Relaxed point defects in NiFeSc3Li3O8 (C2)

Each is one defect in a periodic cell, named by the atoms that it adds and removes. Nearby atoms may have rearranged, and its site needn't be the most stable one. Unless it was free, the lattice is the bulk crystal's, which may come from another functional.

One Ni vacancy (Fe8Li24Ni7O64Sc24, net moment 4 μB), relaxed in r2SCAN+U:
127
Lattice="5.9424 8.9131 0.0328 0 -17.8263 0 0.1418 0 -11.9438" pbc="T T T"
O 3.127 -11.204 -11.92
Ni 3.114 -4.453 -11.924
O 3.097 2.321 -11.917
O 1.563 -13.216 -10.5
Sc 1.624 -11.095 -10.451
Sc 4.6 -6.733 -10.472
O 4.627 -4.526 -10.466
O 1.568 -4.368 -10.49
Sc 1.586 -2.14 -10.483
O 4.546 0.112 -10.492
Li 1.579 2.03 -10.457
O 4.628 4.334 -10.472
Li 4.598 -11.072 -10.427
O 1.549 -9.008 -10.415
O 4.462 -8.775 -10.399
Li 1.625 -6.686 -10.436
Li 4.562 -2.282 -10.41
Sc 4.562 2.21 -10.44
O 1.651 -0.117 -10.324
O 0.117 -15.47 -8.967
Sc 0.124 -13.374 -8.952
O 0.117 -11.285 -8.953
Li 6.028 -8.931 -9.037
Sc 0.124 -4.44 -8.952
O 3.073 -10.996 -8.936
Li 0.114 -8.93 -8.945
Sc 3.056 -8.879 -8.932
O 3.077 -6.779 -8.943
Li 3.081 -4.468 -8.938
O 3.092 -2.122 -8.942
Sc 3.094 -0.011 -8.922
O 3.098 2.096 -8.933
O 6.045 2.377 -8.919
Li 3.085 4.431 -8.92
O 6.041 6.562 -8.939
O 1.616 -13.472 -7.504
Li 1.582 -11.242 -7.456
O 4.571 -9 -7.475
Li 4.554 -6.764 -7.452
O 1.609 -4.531 -7.497
Li 1.59 -2.3 -7.465
O 4.606 -0.112 -7.468
Sc 4.555 -11.1 -7.418
O 1.607 -8.771 -7.401
Sc 1.583 -6.647 -7.425
O 4.603 -4.351 -7.409
Sc 4.561 -2.219 -7.414
O 1.648 0.118 -7.386
Sc 1.587 2.231 -7.429
Li 4.56 2.166 -7.442
O 4.597 4.587 -7.415
Ni 0.071 -17.822 -5.972
O 0.071 -15.669 -5.972
Fe 0.071 -13.449 -5.972
Ni 3.043 -13.365 -5.959
O 3.036 -11.222 -5.961
O 0.071 -11.077 -5.972
Fe 3.026 -8.992 -5.963
Ni 0.071 -8.911 -5.972
O 0.071 -6.729 -5.972
O 3.038 -6.573 -5.952
Fe 0.071 -4.506 -5.972
Ni 3.041 -4.452 -5.952
O 3.047 -2.309 -5.951
O 0.071 -2.137 -5.972
O 3.046 2.341 -5.959
Fe 3.058 -0.079 -5.949
O 1.481 -13.264 -4.502
Sc 1.523 -11.132 -4.497
O 4.436 -8.795 -4.525
Li 1.524 -6.748 -4.469
Sc 4.497 -6.682 -4.482
O 1.488 -4.326 -4.496
Li 4.502 -2.329 -4.455
Sc 1.529 -2.187 -4.493
O 4.477 0.142 -4.51
Li 1.531 2.149 -4.458
Sc 4.501 2.265 -4.486
O 1.478 -9.025 -4.443
O 4.469 -4.559 -4.407
O 1.513 -0.087 -4.436
O 4.476 4.382 -4.414
Li 4.494 6.612 -4.447
O 2.992 -11.035 -2.969
Sc 2.991 -8.925 -2.989
O 2.986 -6.817 -2.978
O 0.04 -6.536 -2.992
Li 2.999 -4.48 -2.992
Sc 5.961 -4.461 -2.959
O 0.044 -2.352 -2.972
O 5.968 -2.372 -2.957
O 3.011 -2.083 -2.975
Sc 3.028 0.034 -2.979
Li 5.97 -0.014 -2.967
O 3.007 2.134 -2.969
Li 3.003 4.446 -2.973
Sc 5.96 4.473 -2.959
O 5.967 -6.557 -2.944
Li 0.056 -0.019 -2.873
O 4.433 -9.031 -1.587
Li 1.522 -11.194 -1.501
Li 4.505 -6.882 -1.454
Sc 1.523 -6.703 -1.471
Li 1.487 -2.161 -1.484
Sc 4.461 -2.182 -1.46
O 4.535 -0.095 -1.496
O 1.622 0.139 -1.512
Li 4.459 2.227 -1.474
O 1.458 -13.439 -1.445
Sc 4.499 -11.054 -1.428
O 1.538 -8.801 -1.419
O 1.456 -4.579 -1.439
O 4.522 -4.304 -1.411
Sc 1.485 2.18 -1.44
O 4.516 4.545 -1.421
O 0 -15.346 0
Fe 0 -13.372 0
Ni 2.971 -13.366 0.013
O 0 -11.171 0
Fe 3.056 -8.979 0.017
Ni 0 -8.905 0
O 0 -6.637 0
O 2.988 -6.592 0.006
Fe 0 -4.449 0
O 0 -2.474 0
O 2.957 -2.291 0.009
Fe 2.887 -0.066 0.015
